Relaxed structures: amorphous Ge49Se28S23

A learned potential made each cell by melting and quenching, and DFT then relaxed it at 0 K.

A cell of the glass, with its volume free (49 Ge, 23 S and 28 Se atoms), relaxed in r2SCAN+rVV10:
100
Lattice="13.7118 0 0 0 13.7118 0 0 0 13.7118" pbc="T T T"
Ge 13.34 0.178 0.006
Ge 3.229 6.68 0.156
S 13.555 7.825 0.269
S 13.53 11.526 0.408
Se 6.905 4.072 0.476
Ge 9.04 13.106 0.681
Ge 4.632 3.379 0.85
Se 12.74 4.163 0.925
S 3.407 8.71 1.035
Se 5.87 11.935 1.064
Ge 10.284 2.978 1.207
Se 10.947 9.519 1.412
Ge 11.35 6.281 1.521
Ge 4.048 13.415 1.501
Ge 8.921 10.834 1.874
Se 3.45 5.135 1.953
S 7.075 7.396 2.081
Se 8.24 1.094 2.271
S 4.404 1.722 2.387
Se 13.487 0.27 2.524
Ge 7.487 5.213 2.483
Ge 0.903 7.721 2.473
Ge 12.459 11.439 2.452
S 3.124 12.003 2.997
Ge 11.78 1.938 3.063
Se 9.737 4.736 3.135
S 12.76 6.547 3.453
Ge 8.158 8.922 3.63
Ge 10.271 11.96 3.639
Se 0.211 9.953 3.723
Ge 9.886 0.627 3.974
Se 6.059 4.183 4.086
S 6.091 9.835 4.336
Ge 5.434 7.471 4.361
S 12.961 3.134 4.543
Ge 11.909 8.532 4.577
Ge 3.401 12.61 5.173
S 2.014 0.556 5.499
S 7.59 7.014 5.582
Se 5.663 13.383 5.688
Se 10.174 10.956 5.751
S 12.446 13.502 5.892
S 8.832 0.708 5.977
Ge 7.199 4.75 6.16
Ge 11.936 2.19 6.378
S 2.894 10.778 6.374
Ge 6.841 11.162 6.396
Se 3.173 3.681 6.488
Ge 0.258 5.877 6.557
S 4.091 7.186 6.646
Se 13.457 8.41 6.671
Se 11.539 5.247 6.791
Ge 8.864 2.87 7.224
Ge 4.914 5.098 7.208
Ge 10.551 12.968 7.223
Ge 0.79 13.351 7.256
Ge 7.863 8.3 7.62
Ge 4.73 10.632 7.729
Se 0.362 2.155 7.881
Ge 5.675 0.38 8.195
Ge 5.337 8.3 8.208
Se 6.612 2.541 8.315
Ge 12.244 8.342 8.752
Se 10.674 10.142 8.764
Ge 2.562 3.596 8.877
Ge 11.019 6.171 8.89
S 8.717 6.301 8.859
Se 7.657 12.844 8.943
S 0.729 5.522 9.021
Ge 3.37 0.208 9.443
S 4.613 5.064 9.483
Se 10.834 2.516 9.853
Ge 13.028 1.676 9.976
Ge 4.252 11.606 9.979
Ge 4.066 7.269 10.11
Se 0.329 9.191 10.075
Ge 1.589 7.186 10.324
Se 12.885 13.09 10.416
S 7.361 9.562 10.583
Ge 6.602 11.708 10.748
Ge 9.587 9.699 10.822
Ge 11.196 4.662 10.868
Ge 10.442 13.424 11.063
Ge 8.178 6.491 11.308
Se 3.233 10.035 11.463
Se 0.718 2.661 11.608
Ge 4.067 1.136 11.769
Se 10.27 7.743 11.885
S 9.319 4.604 12.059
S 10.132 11.325 12.23
Se 6.402 1.332 12.261
Ge 13.227 4.571 12.345
Se 5.078 6.778 12.307
S 3.625 3.262 12.575
Ge 1.081 6.484 12.642
Ge 12.171 9.877 12.909
Ge 7.087 12.881 12.896
Ge 5.032 9.395 13.148
Se 2.764 13.389 13.226
S 10.815 0.487 13.38

A cell of the glass, with its volume free (49 Ge, 23 S and 28 Se atoms), relaxed in r2SCAN+rVV10:
100
Lattice="13.6836 0 0 0 13.6836 0 0 0 13.6836" pbc="T T T"
S 13.565 11.183 0.301
Ge 2.587 9.339 0.432
Ge 1.329 0.555 0.52
S 11.763 8.168 0.537
S 4.042 7.561 0.605
Ge 11.452 10.418 0.701
S 1.328 5.232 0.887
Ge 11.821 2.131 1.02
Se 6.239 10.766 1.14
Ge 4.453 3.598 1.284
Se 11.315 4.557 1.427
Se 8.56 7.596 1.643
Ge 9.743 0.775 1.737
Se 5.326 1.107 1.744
Ge 3.925 11.094 1.731
S 0.191 1.975 1.968
Ge 2.759 6.529 2.141
Ge 3.241 13.546 2.08
S 6.494 4.444 2.421
Ge 13.404 5.186 2.423
Ge 12.848 7.58 2.433
Se 1.364 8.624 2.597
Se 10.49 10.925 2.803
Ge 6.611 8.302 3.102
S 8.914 2.423 3.195
Ge 9.739 8.712 3.311
S 3.396 3.353 3.415
Ge 9.714 4.673 3.479
Ge 5.696 2.631 3.951
Ge 5.841 6.03 3.957
Ge 4.031 10.633 4.153
S 11.532 7.684 4.256
Ge 3.382 5.546 4.378
Ge 2.576 0.236 4.521
Se 12.468 0.199 4.488
Ge 13.44 3.916 4.628
S 5.868 11.771 4.663
S 8.163 8.734 4.933
Se 0.002 10.452 5.019
Ge 10.122 1.508 5.143
Ge 0.637 1.64 5.121
Se 3.967 8.437 5.129
S 11.24 3.741 5.213
Ge 2.071 11.62 5.312
S 4.128 0.962 5.91
Ge 9.001 6.657 6.04
S 10.086 11.526 5.968
Se 6.843 5.442 6.085
Ge 12.235 12.038 6.064
S 0.586 5.318 6.156
Se 7.345 0.785 6.461
Ge 5.471 12.796 6.745
Ge 3.533 9.108 7.344
Se 0.647 1.769 7.51
S 2.655 11.225 7.49
Se 3.747 4.527 7.653
Ge 1.41 3.991 7.777
Se 10.67 1.367 7.967
S 11.908 6.208 7.958
Ge 8.968 11.106 7.994
Se 5.81 9.115 8.145
Se 8.807 8.045 8.236
S 12.882 12.329 8.219
Ge 8.651 13.64 8.244
S 2.066 7.727 8.302
Ge 0.331 9.989 8.509
Ge 5.662 2.392 8.784
S 8.602 4.273 9.154
Ge 10.732 7.442 9.382
Ge 11.026 11.502 9.403
Se 3.767 0.913 9.489
Ge 10.372 2.944 9.699
Ge 12.094 4.745 9.658
Ge 3.941 5.535 9.852
Ge 4.838 10.941 9.936
Se 0.751 4.41 10.038
Ge 5.575 7.447 9.961
Se 7.457 1.058 10.152
Se 11.909 9.365 10.24
Ge 2.273 7.516 10.666
Se 1.377 10.788 10.674
Se 5.368 3.87 11.017
Se 7.078 10.782 10.983
Ge 7.618 4.797 11.115
S 4.2 8.821 11.178
Se 11.11 6.126 11.352
Se 7.388 7.138 11.479
Ge 11.353 12.772 11.513
Ge 10.428 1.425 11.658
Ge 4.166 0.812 11.796
Ge 0.195 12.776 12.222
Ge 6.634 0.716 12.437
Ge 0.587 9.153 12.386
S 3.931 12.286 12.393
S 12.373 2.288 12.527
Ge 6.181 12.003 12.805
Se 2.547 2.199 12.862
Se 9.904 11.371 12.871
Se 8.419 4.168 13.256
Ge 8.664 1.783 13.358

A cell of the glass, with its volume free (49 Ge, 23 S and 28 Se atoms), relaxed in r2SCAN+rVV10:
100
Lattice="13.5696 0 0 0 13.5696 0 0 0 13.5696" pbc="T T T"
Se 5.371 8.744 0.073
Ge 6.268 13.255 0.158
Se 7.723 1.6 0.318
Ge 2.625 12.986 0.254
Ge 13.323 2.424 0.521
Se 10.42 12.378 0.537
Se 9.161 8.842 0.56
Ge 5.566 6.125 0.695
Se 12.661 8.111 0.834
S 1.876 2.835 0.977
Ge 2.782 6.597 1.144
Ge 0.206 5.885 1.204
Se 0.778 11.333 1.257
Ge 4.583 12.079 1.65
Se 11.632 1.831 2.065
Ge 10.71 4.042 2.2
Ge 10.704 10.322 2.21
S 2.591 8.752 2.309
Ge 4.795 9.685 2.304
Se 5.073 2.84 2.648
S 6.367 6.745 2.843
Ge 8.763 6.501 3.017
Se 8.297 0.457 3.172
Se 12.468 5.348 3.212
Ge 2.525 2.749 3.298
Se 2.863 5.402 3.292
Se 8.84 4.034 3.605
Se 8.603 10.444 3.574
Se 2.332 0.014 3.711
S 12.333 12.329 3.707
Ge 6.148 1.17 4.024
Ge 4.614 12.861 3.952
Ge 1.893 8.026 4.503
S 12.007 8.825 4.526
Ge 5.001 5.669 4.558
Ge 5.873 9.256 4.713
Ge 8.605 12.428 4.927
Ge 13.429 2.3 4.978
Ge 13.121 10.724 5.123
S 1.707 10.364 5.153
S 4.146 7.81 5.376
Se 8.662 7.016 5.522
Ge 11.014 12.913 5.478
S 11.337 1.564 5.883
Ge 5.071 11.442 5.94
Ge 1.545 0.495 6.002
Ge 10.442 8.505 6.11
Se 6.592 1.686 6.285
Ge 10.421 5.245 6.283
S 3.052 2.197 6.39
Ge 7.017 12.903 6.87
Se 13.135 3.832 7.05
Se 12.438 11.808 7.103
Ge 2.962 12.227 7.128
S 9.518 10.101 7.295
S 2.635 5.478 7.684
Se 11.602 7.18 7.727
Ge 12.932 1.496 7.98
S 6.026 6.338 8.041
Ge 6.797 8.838 8.094
Ge 9.176 0.785 8.184
Se 9.035 4.34 8.229
Ge 3.537 8.982 8.297
Ge 3.334 1.953 8.571
Se 1.724 10.757 8.671
S 3.93 13.374 9.004
Ge 0.86 4.776 9.063
Ge 4.307 5.261 9.077
Ge 10.582 9.117 9.219
Se 5.233 3.114 9.338
S 5.318 9.821 9.539
S 11.199 1.992 9.635
Ge 7.644 5.829 9.618
Se 9.951 12.338 9.618
Ge 7.356 12.384 9.754
Ge 11.019 4.316 9.881
Se 1.522 2.507 9.966
S 7.761 1.193 10.056
Se 8.344 8.131 10.084
Ge 1.998 12.551 10.436
Ge 2.783 7.893 10.468
Se 0.477 7.617 10.963
S 3.89 5.987 11.13
Ge 9.755 0.725 11.347
Ge 7.276 4.274 11.745
S 12.957 10.858 11.652
S 9.662 3.779 11.884
S 3.48 11.481 12.028
Se 13.228 0.814 12.33
Se 7.215 11.521 12.299
Ge 9.563 10.659 12.402
S 4.751 0.871 12.489
Ge 3.208 9.262 12.485
Ge 10.812 7.638 12.709
Ge 0.628 9.298 12.845
S 12.788 4.475 13.074
S 7.668 5.903 13.31
Ge 12.727 12.282 13.381
Ge 5.609 2.808 13.459
Ge 10.502 5.189 13.532

A cell of the glass, with its volume free (49 Ge, 23 S and 28 Se atoms), relaxed in r2SCAN+rVV10:
100
Lattice="13.5883 0 0 0 13.5883 0 0 0 13.5883" pbc="T T T"
Se 6.183 11.148 0.437
Ge 5.406 8.723 0.604
Se 11.444 9.633 0.587
Ge 8.845 11.662 0.581
Ge 2.198 4.314 0.67
Se 4.497 5.057 0.803
Ge 12.788 11.586 0.831
Se 8.587 4.265 0.887
Se 11.671 5.802 1.005
S 1.258 8.022 1.001
S 11.243 13.142 1.363
Se 2.009 2.018 1.478
Ge 12.69 7.833 1.507
Ge 7.966 0.269 1.554
Ge 3.033 11.546 1.835
Ge 5.632 0.931 1.893
Ge 7.656 8.458 1.877
Se 3.95 9.493 2.505
Se 0.787 11.639 2.632
Se 1.318 4.923 2.86
S 9.086 7.088 2.932
Se 8.368 10.653 2.873
Se 5.982 2.943 3.066
Ge 1.462 7.415 3.205
Se 4.399 12.949 3.32
S 9.022 0.88 3.481
S 12.811 7.895 3.737
Ge 10.72 10.293 3.688
Ge 10.86 12.831 3.665
Se 11.077 3.732 3.931
S 4.736 6.708 3.957
Ge 3.488 4.468 4.401
S 12.589 0.352 4.49
Ge 7.456 2.196 4.851
Ge 8.945 4.279 5.005
Ge 12.96 5.022 5.022
Ge 2.472 0.241 5.086
Ge 8.585 6.738 5.073
Ge 3.043 7.875 5.281
Ge 6.181 6.759 5.753
Ge 11.643 1.95 5.869
S 0.261 2.948 5.938
S 2.403 5.678 6.172
Ge 10.535 9.917 6.195
Se 6.857 10.635 6.155
S 3.696 1.765 6.262
Se 3.136 11.501 6.326
Se 12.874 10.477 6.367
Ge 5.818 0.863 6.478
Se 5.978 4.635 6.834
Ge 10.07 7.56 6.91
Ge 11.489 5.484 7.038
S 9.641 4.079 7.212
S 9.042 13.455 7.202
S 5.037 7.95 7.255
Ge 5.356 12.118 7.346
Ge 8.783 11.21 7.44
Ge 4.002 5.933 8.024
Ge 0.964 3.538 8.082
S 8.446 7.412 8.433
Se 1.35 7.656 8.583
Ge 2.042 11.521 8.58
Se 6.28 1.865 8.692
Ge 7.967 5.11 8.722
Ge 13.269 10.709 8.723
Se 12.584 4.764 9.033
Ge 8.326 0.8 9.12
Se 12.24 13.001 9.054
Ge 0.435 1.232 9.219
Ge 12.588 8.204 9.258
Se 2.526 0.046 9.575
S 9.994 2.125 9.839
S 3.244 10.08 9.771
Ge 8.445 10.926 9.872
Ge 5.144 11.284 9.895
Se 6.672 9.495 10.444
Ge 1.609 6.779 10.783
S 7.942 12.931 10.8
Se 3.608 3.728 10.922
Se 10.462 10.347 11.003
Se 10.158 5.446 11.082
S 6.67 5.889 11.307
Ge 11.377 12.577 11.338
Ge 0.454 2.084 11.576
S 3.591 7.47 11.598
Se 13.287 7.933 11.687
Ge 1.366 4.42 11.787
Ge 10.349 1.316 11.929
S 6.632 2.317 12.064
Ge 4.624 5.517 12.096
Ge 5.067 12.3 12.236
Ge 12.331 5.525 12.275
S 13.391 12.16 12.318
Ge 8.489 5.859 12.711
S 12.158 2.419 12.78
Ge 2.507 1.136 12.914
Ge 5.042 1.054 13.032
Se 8.744 8.159 13.284
S 2.857 12.223 13.256
Ge 8.398 2.091 13.462

A cell of the glass, with its volume free (49 Ge, 23 S and 28 Se atoms), relaxed in r2SCAN+rVV10:
100
Lattice="13.683 0 0 0 13.683 0 0 0 13.683" pbc="T T T"
Ge 0.156 3.249 0
Se 12.86 1.063 0.113
Se 5.267 11.776 0.075
Ge 2.674 9.392 0.809
Ge 5.918 0.142 0.918
S 12.775 7.89 0.864
Ge 1.218 7.384 1.146
Se 0.867 11.272 1.305
Se 4.377 1.866 1.428
S 7.664 3.755 1.373
Ge 9.439 6.877 1.427
Se 9.298 9.321 1.398
Ge 7.02 6.168 1.589
Ge 4.285 10.819 2.076
Se 3.868 5.167 2.187
Ge 13.519 4.386 2.285
Ge 11.742 6.313 2.448
Ge 12.525 10.256 2.498
Se 7.223 0.312 2.948
Ge 6.174 2.597 2.898
Ge 1.704 5.861 3.028
S 6.147 10.227 3.152
Se 3.211 12.634 3.254
Se 13.084 2.359 3.655
Se 13.157 12.475 3.813
S 3.374 8.709 3.885
Se 6.69 6.357 4.044
S 0.127 8.963 4.175
Ge 1.977 2.061 4.373
Se 10.013 4.854 4.357
Ge 11.984 7.691 4.56
Se 9.863 10.91 4.567
Ge 5.58 12.771 4.682
Ge 5.403 8.783 4.916
Ge 1.57 11.588 5.044
Ge 1.916 7.408 5.095
Ge 8.781 6.85 5.207
Ge 5.838 3.623 5.298
Ge 11.708 11.946 5.611
S 8.011 2.757 5.87
S 1.624 3.839 5.867
Ge 10.271 8.885 5.93
Se 4.803 1.308 5.97
Ge 13.216 3.093 6.04
Se 1.625 0.226 6.215
Ge 11.298 4.624 6.355
S 7.682 12.776 6.361
Se 12.73 6.526 6.544
S 11.209 0.21 6.615
Ge 7 1.121 6.945
S 4.503 11.179 6.881
S 12.812 10.603 6.978
Ge 13.261 0.922 7.241
Ge 3.975 7.375 7.211
S 8.077 6.194 7.29
S 7.408 9.484 7.682
Se 3.977 5.122 8.129
Ge 9.498 4.673 8.155
Ge 6.534 11.672 8.182
Se 2.052 8.595 8.327
Ge 3.278 10.553 8.65
S 9.826 11.411 8.644
Ge 5.772 8.333 8.769
Ge 9.588 9.051 8.93
Ge 12.182 11.591 9.035
S 3.39 1.998 9.107
Se 0.457 4.702 9.192
Se 7.24 1.228 9.299
Ge 7.642 3.575 9.534
Se 1.87 12.219 9.458
S 10.717 5.819 9.738
Ge 13.408 0.98 9.755
Ge 5.531 4.901 9.886
Se 11.283 2.061 10.011
Ge 1.493 2.715 10.024
S 12.303 9.411 9.977
S 4.92 10.003 10.176
Ge 3.848 13.676 10.23
Ge 12.142 4.249 10.433
Se 6.583 6.947 10.543
Ge 8.798 12.022 10.743
Ge 3.492 8.117 11.224
S 8.402 9.691 11.277
S 8.494 3.812 11.622
Ge 11.827 10.19 12.013
Ge 0.226 13.523 12.001
Ge 4.654 4.059 12.138
Se 10.914 12.391 12.068
Ge 2.309 2.927 12.327
S 2.378 10.106 12.293
Se 2.602 0.494 12.488
S 12.357 4.621 12.638
Se 9.687 6.638 12.729
Ge 0.327 11.083 12.704
Se 7.323 0.823 12.843
Se 1.757 6.226 12.755
Ge 9.868 8.959 12.823
Ge 6.839 3.12 12.972
S 4.685 8.094 13.407
Ge 3.983 5.937 13.604

A cell of the glass, with its volume free (49 Ge, 23 S and 28 Se atoms), relaxed in r2SCAN+rVV10:
100
Lattice="13.6823 0 0 0 13.6823 0 0 0 13.6823" pbc="T T T"
Ge 9.409 5.349 0.005
Se 0.86 5.915 0.043
Ge 6.189 12.088 0.028
Se 6.001 2.793 0.238
Ge 5.689 9.62 0.206
Ge 2.874 4.631 0.254
S 11.229 6.658 0.294
S 7.655 8.566 0.301
S 2.037 9.748 0.275
Ge 9.587 1.299 0.488
Ge 2.065 1.345 0.786
Ge 7.314 6.421 0.833
Ge 13.224 0.59 0.921
Se 12.78 11.936 1.445
Ge 9.785 3.505 1.588
S 5.659 13.114 2.034
Ge 0.142 4.935 2.114
Ge 3.376 12.831 2.088
Ge 2.696 10.368 2.331
Se 2.177 3.471 2.352
S 9.559 10.314 2.443
Se 4.936 9.322 2.495
Se 9.327 0.23 2.602
Ge 11.918 3.469 2.903
Ge 10.83 12.111 2.861
Se 12.968 8.814 3.067
Se 12.943 1.37 3.155
Ge 7.768 6.122 3.223
Se 8.071 3.707 3.369
Se 10.017 6.956 3.516
Ge 0.103 6.749 3.841
Ge 4.944 1.832 3.952
Ge 6.122 10.986 4.015
Se 2.802 0.331 4.098
Se 2.383 7.449 4.351
Ge 9.545 9.152 4.39
Ge 1.208 9.809 4.425
S 7.251 8.943 5.043
Se 11.25 12.564 5.143
Ge 6.429 6.65 5.245
Ge 11.412 3.847 5.376
S 4.217 10.615 5.355
Se 6.305 0.549 5.708
S 4.269 3.329 5.677
Ge 8.874 3.556 5.947
Ge 12.748 5.86 5.901
S 12.843 2.193 6.14
Ge 11.001 10.408 6.079
Ge 3.732 12.676 6.17
S 8.377 5.886 6.368
Ge 13.095 9.124 6.64
Ge 2.658 6.752 6.711
Se 1.087 12.655 6.791
S 11.639 7.374 7.058
Ge 5.366 2.124 7.217
S 0.87 5.373 7.215
Ge 4.839 5.527 7.271
Ge 6.607 9.608 7.527
Ge 1.843 2.966 7.646
S 8.196 12.336 7.716
Se 2.232 8.801 7.87
S 8.763 8.776 7.877
Ge 12.388 2.047 8.321
Ge 9.782 10.833 8.322
Se 6.827 3.419 8.614
Se 5.782 7.45 8.642
Ge 4.517 12.481 8.62
Ge 13.632 12.207 8.724
Se 10.697 3.558 8.798
Ge 8.123 6.477 8.751
Se 3.864 1.144 8.871
S 12.684 10.096 8.902
S 3.325 4.587 9.061
Se 11.694 13.513 9.051
S 0.506 2.481 9.525
Ge 6.861 12.6 9.515
Ge 2.153 7.74 10.097
Ge 5.072 3.799 10.342
S 12.672 6.358 10.478
Ge 0.337 9.468 10.746
Se 6.958 10.555 10.75
Ge 3.45 11.558 10.74
S 7.699 0.633 10.751
Ge 9.368 10.408 10.804
S 3.8 9.297 10.898
Ge 11.795 4.12 11.035
Se 1.026 11.913 10.994
Se 9.394 8.035 11.097
S 5.586 5.744 11.434
Se 9.311 4.448 11.557
Ge 4.865 1.8 11.9
Ge 11.548 7.524 11.923
Se 2.434 2.783 12.386
S 12.553 9.45 12.444
Se 10.069 11.802 12.586
Ge 8.235 13.368 12.726
Se 3.935 12.608 12.85
Ge 3.644 8.358 13.094
S 11.659 1.45 13.222
Ge 5.434 5.052 13.552
